Relaxed structures from a DFT study of these cases:
- the reaction Al(CO)* + CO(g) → Al(CO)2* at a top Al atom (originally bonded to 4 F and 2 O) on amorphous AlOF
- the reaction Al(CO)2* + 3 F* → Al vacancy + AlF3(CO)2(g) at a top Al atom (originally bonded to 4 F and 2 O) on amorphous AlOF
- the reaction Al* + 3 F* → Al vacancy + AlF3(g) at a top Al atom (originally bonded to 4 F and 2 O) on amorphous AlOF
- the reaction Al* + 3 F* + 2 CO(g) → Al vacancy + AlF3(CO)2(g) at a top Al atom (originally bonded to 4 F and 2 O) on amorphous AlOF
- the vacancy left by removing a top Al atom (originally bonded to 4 F and 2 O) and 3 F on amorphous AlOF
- a top Al atom (originally bonded to 4 F and 2 O) carrying 1 CO on amorphous AlOF
- a top Al atom (originally bonded to 4 F and 2 O) carrying 2 CO on amorphous AlOF

They can include metastable forms and reference structures, such as a clean host or a free molecule. Learned potentials proposed many of the starting structures, and made any amorphous part.

A slab (Al36C2F36O38), relaxed in r2SCAN+rVV10 with the first 50 atoms held:
112
Lattice="11.8 0 0 0 11.8 0 0 0 30" pbc="T T F"
F 10.697 7.894 6
F 9.956 0.698 6.312
F 0.081 10.541 6.388
F 7.578 2.884 6.626
F 10.168 3.12 6.922
Al 11.182 9.065 7.038
F 0.736 4.896 7.112
F 4.406 11.67 7.09
F 0.494 1.266 7.216
F 5.581 4.692 7.21
Al 8.903 1.732 7.39
Al 10.992 11.716 7.613
F 3.149 5.864 7.743
O 7.801 0.434 7.751
O 10.007 10.14 7.834
Al 11.315 3.894 7.93
F 7.989 8.231 7.868
F 2.638 10.022 7.952
Al 6.657 3.512 8.078
O 0.449 8.503 8.326
O 5.63 2.116 8.474
Al 1.987 4.706 8.517
Al 3.735 11.307 8.586
O 10.121 1.186 8.706
Al 4.669 5.369 8.722
Al 6.506 0.613 8.793
F 8.25 3.054 8.789
O 0.904 3.211 8.783
F 10.396 4.955 8.819
Al 1.187 1.349 8.881
O 0.516 11.398 8.9
O 2.969 1.115 9.017
O 3.532 3.892 8.958
O 5.281 7.063 9.12
Al 8.951 9.459 9.069
Al 6.886 7.761 9.151
Al 1.305 9.852 9.228
F 1.041 6.029 9.378
O 5.343 11.234 9.398
Al 4.187 2.355 9.492
O 6.14 4.533 9.494
Al 11.675 7.544 9.806
O 9.956 8.141 9.762
O 7.263 9.385 9.835
O 7.86 6.577 10.014
F 2.766 10.49 10.148
Al 9.255 0.782 10.188
F 3.42 5.972 10.242
F 9.342 10.8 10.253
O 7.462 0.971 10.381
F 0.815 1.562 10.648
O 9.902 3.528 10.603
O 0.773 8.87 10.709
Al 5.924 10.282 10.815
Al 6.951 5.278 10.895
Al 4.443 7.224 10.908
O 4.885 8.904 10.983
O 4.898 1.974 11.059
Al 9.308 7.033 11.082
O 11.052 6.394 11.169
Al 6.606 2.051 11.513
O 10.104 1.155 11.606
F 2.505 3.436 11.574
C 9.609 3.621 11.682
O 7.216 3.679 11.73
O 5.592 6.084 11.724
O 4.694 11.125 11.991
F 0.113 3.633 12.103
F 2.678 1.079 12.164
Al 1.223 2.196 12.238
O 3.289 7.784 12.276
Al 3.777 9.59 12.313
Al 0.049 5.432 12.416
O 8.322 5.837 12.432
O 9.191 8.2 12.423
Al 0.682 9.307 12.4
F 6.961 9.942 12.358
Al 4.497 0.993 12.624
Al 10.655 0.215 12.902
O 1.704 5.468 12.926
O 2.128 10.22 12.865
O 11.027 10.217 12.876
O 6.294 1.198 13.033
O 0.487 0.863 13.249
Al 8.199 4.147 13.203
Al 2.992 4.161 13.172
F 0.745 7.811 13.254
Al 9.317 9.759 13.314
F 4.223 2.883 13.358
Al 5.571 6.026 13.484
F 8.381 2.395 13.648
Al 2.575 6.864 13.587
O 9.043 11.534 13.624
F 10.824 5.407 13.725
Al 8.27 7.305 13.74
F 1.812 2.989 13.829
O 3.941 5.535 13.825
O 6.442 7.484 13.879
F 4.739 9.377 13.881
Al 1.889 11.664 13.898
Al 6.514 9.321 14.035
F 6.631 4.718 14.051
F 3.564 0.43 14.178
Al 7.568 0.678 14.194
O 8.231 9.031 14.479
F 6.553 10.975 14.66
C 9.19 4.255 15.063
F 8.784 6.446 15.085
F 2.6 7.564 15.083
F 1.33 11.194 15.375
F 7.643 1.236 15.753
O 9.688 4.061 16.047

A slab (Al36C2F36O38), relaxed in r2SCAN+rVV10 with the first 50 atoms held:
112
Lattice="11.8 0 0 0 11.8 0 0 0 30" pbc="T T F"
F 10.697 7.894 6
F 9.956 0.698 6.312
F 0.081 10.541 6.388
F 7.578 2.884 6.626
F 10.168 3.12 6.922
Al 11.182 9.065 7.038
F 0.736 4.896 7.112
F 4.406 11.67 7.09
F 0.494 1.266 7.216
F 5.581 4.692 7.21
Al 8.903 1.732 7.39
Al 10.992 11.716 7.613
F 3.149 5.864 7.743
O 7.801 0.434 7.751
O 10.007 10.14 7.834
Al 11.315 3.894 7.93
F 7.989 8.231 7.868
F 2.638 10.022 7.952
Al 6.657 3.512 8.078
O 0.449 8.503 8.326
O 5.63 2.116 8.474
Al 1.987 4.706 8.517
Al 3.735 11.307 8.586
O 10.121 1.186 8.706
Al 4.669 5.369 8.722
Al 6.506 0.613 8.793
F 8.25 3.054 8.789
O 0.904 3.211 8.783
F 10.396 4.955 8.819
Al 1.187 1.349 8.881
O 0.516 11.398 8.9
O 2.969 1.115 9.017
O 3.532 3.892 8.958
O 5.281 7.063 9.12
Al 8.951 9.459 9.069
Al 6.886 7.761 9.151
Al 1.305 9.852 9.228
F 1.041 6.029 9.378
O 5.343 11.234 9.398
Al 4.187 2.355 9.492
O 6.14 4.533 9.494
Al 11.675 7.544 9.806
O 9.956 8.141 9.762
O 7.263 9.385 9.835
O 7.86 6.577 10.014
F 2.766 10.49 10.148
Al 9.255 0.782 10.188
F 3.42 5.972 10.242
F 9.342 10.8 10.253
O 7.462 0.971 10.381
F 0.778 1.505 10.618
O 0.735 8.892 10.706
Al 6.939 5.274 10.874
Al 4.447 7.254 10.915
Al 5.992 10.336 10.853
Al 9.29 7.065 11.03
O 4.921 2.026 11.069
O 5.004 8.909 11.106
O 10.977 6.391 11.174
Al 6.66 2.098 11.492
F 2.345 3.436 11.523
O 10.072 1.216 11.592
O 7.356 3.711 11.684
O 5.607 6.108 11.743
F 11.67 3.569 11.931
O 4.728 11.161 12.036
F 7.341 10.441 12.115
F 2.616 1.103 12.198
Al 1.061 2.19 12.194
O 3.241 7.813 12.226
O 8.968 8.283 12.262
Al 11.658 5.294 12.365
Al 0.563 9.417 12.376
Al 3.803 9.61 12.36
Al 4.495 1.055 12.625
O 8.298 5.89 12.556
O 10.819 10.262 12.749
O 2.087 10.251 12.846
Al 10.555 0.273 12.919
O 1.51 5.477 12.866
Al 8.93 9.94 13.015
O 6.328 1.335 13.058
Al 2.824 4.177 13.107
O 0.417 0.854 13.234
Al 8.089 4.248 13.243
F 0.661 7.908 13.23
F 4.078 2.915 13.325
Al 5.435 5.98 13.5
Al 2.402 6.9 13.48
F 8.955 2.849 13.578
Al 8.081 7.439 13.556
F 10.623 5.224 13.695
O 3.777 5.543 13.719
O 8.964 11.651 13.691
F 1.622 3.035 13.765
Al 1.892 11.729 13.843
F 4.743 9.312 13.914
F 6.433 4.581 13.965
O 6.393 7.292 14.132
F 3.59 0.469 14.166
Al 7.423 0.575 14.238
O 8.043 9.091 14.34
F 6.44 10.998 14.749
Al 6.297 9.13 14.816
F 2.454 7.504 15.02
C 9.577 7.143 15.081
F 1.374 11.29 15.349
C 8.659 4.411 15.441
F 7.59 1.557 15.561
O 10.346 7.284 15.881
F 5.985 8.889 16.412
O 9.034 4.203 16.474

A slab (Al36C2F36O38), relaxed in r2SCAN+rVV10 with the first 50 atoms held:
112
Lattice="11.8 0 0 0 11.8 0 0 0 30" pbc="T T F"
F 10.697 7.894 6
F 9.956 0.698 6.312
F 0.081 10.541 6.388
F 7.578 2.884 6.626
F 10.168 3.12 6.922
Al 11.182 9.065 7.038
F 0.736 4.896 7.112
F 4.406 11.67 7.09
F 0.494 1.266 7.216
F 5.581 4.692 7.21
Al 8.903 1.732 7.39
Al 10.992 11.716 7.613
F 3.149 5.864 7.743
O 7.801 0.434 7.751
O 10.007 10.14 7.834
Al 11.315 3.894 7.93
F 7.989 8.231 7.868
F 2.638 10.022 7.952
Al 6.657 3.512 8.078
O 0.449 8.503 8.326
O 5.63 2.116 8.474
Al 1.987 4.706 8.517
Al 3.735 11.307 8.586
O 10.121 1.186 8.706
Al 4.669 5.369 8.722
Al 6.506 0.613 8.793
F 8.25 3.054 8.789
O 0.904 3.211 8.783
F 10.396 4.955 8.819
Al 1.187 1.349 8.881
O 0.516 11.398 8.9
O 2.969 1.115 9.017
O 3.532 3.892 8.958
O 5.281 7.063 9.12
Al 8.951 9.459 9.069
Al 6.886 7.761 9.151
Al 1.305 9.852 9.228
F 1.041 6.029 9.378
O 5.343 11.234 9.398
Al 4.187 2.355 9.492
O 6.14 4.533 9.494
Al 11.675 7.544 9.806
O 9.956 8.141 9.762
O 7.263 9.385 9.835
O 7.86 6.577 10.014
F 2.766 10.49 10.148
Al 9.255 0.782 10.188
F 3.42 5.972 10.242
F 9.342 10.8 10.253
O 7.462 0.971 10.381
F 0.815 1.562 10.648
O 9.903 3.528 10.602
O 0.772 8.87 10.708
Al 5.923 10.282 10.814
Al 6.952 5.278 10.894
Al 4.443 7.223 10.908
O 4.885 8.903 10.983
O 4.898 1.974 11.059
Al 9.308 7.033 11.082
O 11.053 6.395 11.17
Al 6.606 2.051 11.513
O 10.103 1.155 11.607
F 2.505 3.435 11.575
C 9.612 3.619 11.682
O 7.217 3.68 11.729
O 5.593 6.084 11.723
O 4.695 11.124 11.991
F 0.112 3.635 12.104
F 2.677 1.078 12.165
Al 1.223 2.196 12.238
O 3.29 7.783 12.277
Al 3.777 9.589 12.313
Al 0.05 5.434 12.418
O 8.323 5.837 12.432
O 9.19 8.2 12.423
Al 0.682 9.307 12.401
F 6.96 9.941 12.358
Al 4.497 0.992 12.624
Al 10.654 0.215 12.902
O 1.704 5.468 12.928
O 2.128 10.22 12.865
O 11.026 10.217 12.873
O 6.294 1.197 13.032
O 0.487 0.863 13.248
Al 8.2 4.146 13.202
Al 2.992 4.16 13.173
F 0.744 7.81 13.253
Al 9.317 9.759 13.315
F 4.223 2.883 13.358
Al 5.572 6.024 13.484
F 8.382 2.394 13.646
Al 2.578 6.863 13.589
O 9.042 11.534 13.622
F 10.823 5.408 13.726
Al 8.27 7.304 13.74
F 1.812 2.988 13.829
O 3.942 5.534 13.825
O 6.442 7.483 13.879
F 4.738 9.377 13.881
Al 1.889 11.666 13.897
Al 6.514 9.32 14.035
F 6.632 4.717 14.051
F 3.566 0.429 14.177
Al 7.567 0.677 14.194
O 8.23 9.03 14.479
F 6.553 10.974 14.66
C 9.192 4.254 15.062
F 8.784 6.445 15.085
F 2.6 7.564 15.084
F 1.331 11.197 15.374
F 7.638 1.238 15.752
O 9.69 4.059 16.046

A slab (Al36C2F36O38), relaxed in r2SCAN+rVV10 with the first 50 atoms held:
112
Lattice="11.8 0 0 0 11.8 0 0 0 30" pbc="T T F"
F 10.697 7.894 6
F 9.956 0.698 6.312
F 0.081 10.541 6.388
F 7.578 2.884 6.626
F 10.168 3.12 6.922
Al 11.182 9.065 7.038
F 0.736 4.896 7.112
F 4.406 11.67 7.09
F 0.494 1.266 7.216
F 5.581 4.692 7.21
Al 8.903 1.732 7.39
Al 10.992 11.716 7.613
F 3.149 5.864 7.743
O 7.801 0.434 7.751
O 10.007 10.14 7.834
Al 11.315 3.894 7.93
F 7.989 8.231 7.868
F 2.638 10.022 7.952
Al 6.657 3.512 8.078
O 0.449 8.503 8.326
O 5.63 2.116 8.474
Al 1.987 4.706 8.517
Al 3.735 11.307 8.586
O 10.121 1.186 8.706
Al 4.669 5.369 8.722
Al 6.506 0.613 8.793
F 8.25 3.054 8.789
O 0.904 3.211 8.783
F 10.396 4.955 8.819
Al 1.187 1.349 8.881
O 0.516 11.398 8.9
O 2.969 1.115 9.017
O 3.532 3.892 8.958
O 5.281 7.063 9.12
Al 8.951 9.459 9.069
Al 6.886 7.761 9.151
Al 1.305 9.852 9.228
F 1.041 6.029 9.378
O 5.343 11.234 9.398
Al 4.187 2.355 9.492
O 6.14 4.533 9.494
Al 11.675 7.544 9.806
O 9.956 8.141 9.762
O 7.263 9.385 9.835
O 7.86 6.577 10.014
F 2.766 10.49 10.148
Al 9.255 0.782 10.188
F 3.42 5.972 10.242
F 9.342 10.8 10.253
O 7.462 0.971 10.381
F 0.766 1.564 10.643
O 9.869 3.525 10.606
O 0.745 8.88 10.707
Al 6.907 5.278 10.883
Al 4.447 7.242 10.934
Al 5.995 10.325 10.865
Al 9.302 7.061 11.014
O 4.899 1.983 11.064
O 5.025 8.886 11.127
O 10.998 6.391 11.192
Al 6.612 2.049 11.521
O 10.048 1.154 11.641
F 2.406 3.44 11.579
O 7.217 3.699 11.724
C 9.574 3.676 11.679
O 5.587 6.083 11.765
O 4.721 11.127 12.042
F 7.352 10.409 12.14
F 2.654 1.085 12.153
Al 1.162 2.161 12.248
F 0.025 3.615 12.184
O 8.929 8.292 12.206
O 3.272 7.786 12.265
Al 0.583 9.363 12.392
Al 3.831 9.578 12.407
Al 11.745 5.421 12.471
Al 4.481 1.01 12.638
O 8.262 5.883 12.56
O 10.842 10.21 12.771
O 1.6 5.472 12.944
O 2.095 10.205 12.88
Al 10.587 0.208 12.951
O 6.291 1.263 13.07
Al 8.948 9.908 13.073
Al 2.886 4.149 13.178
Al 8.126 4.174 13.235
F 0.681 7.842 13.22
O 0.452 0.817 13.253
F 4.15 2.893 13.343
Al 7.965 7.461 13.423
Al 5.465 5.935 13.531
Al 2.489 6.884 13.557
O 8.999 11.615 13.742
F 8.443 2.565 13.793
F 1.742 2.963 13.845
O 3.826 5.513 13.818
F 10.703 5.464 13.785
Al 1.865 11.643 13.919
F 6.509 4.601 14.048
F 4.748 9.323 13.96
O 6.342 7.316 14.095
F 3.534 0.438 14.18
Al 7.469 0.633 14.275
O 8.111 8.968 14.375
F 6.528 10.936 14.685
Al 6.337 9.129 14.849
F 2.513 7.571 15.055
C 8.915 4.62 15.248
F 1.307 11.199 15.401
F 7.471 1.318 15.781
O 9.275 4.716 16.302
F 6.013 8.862 16.434
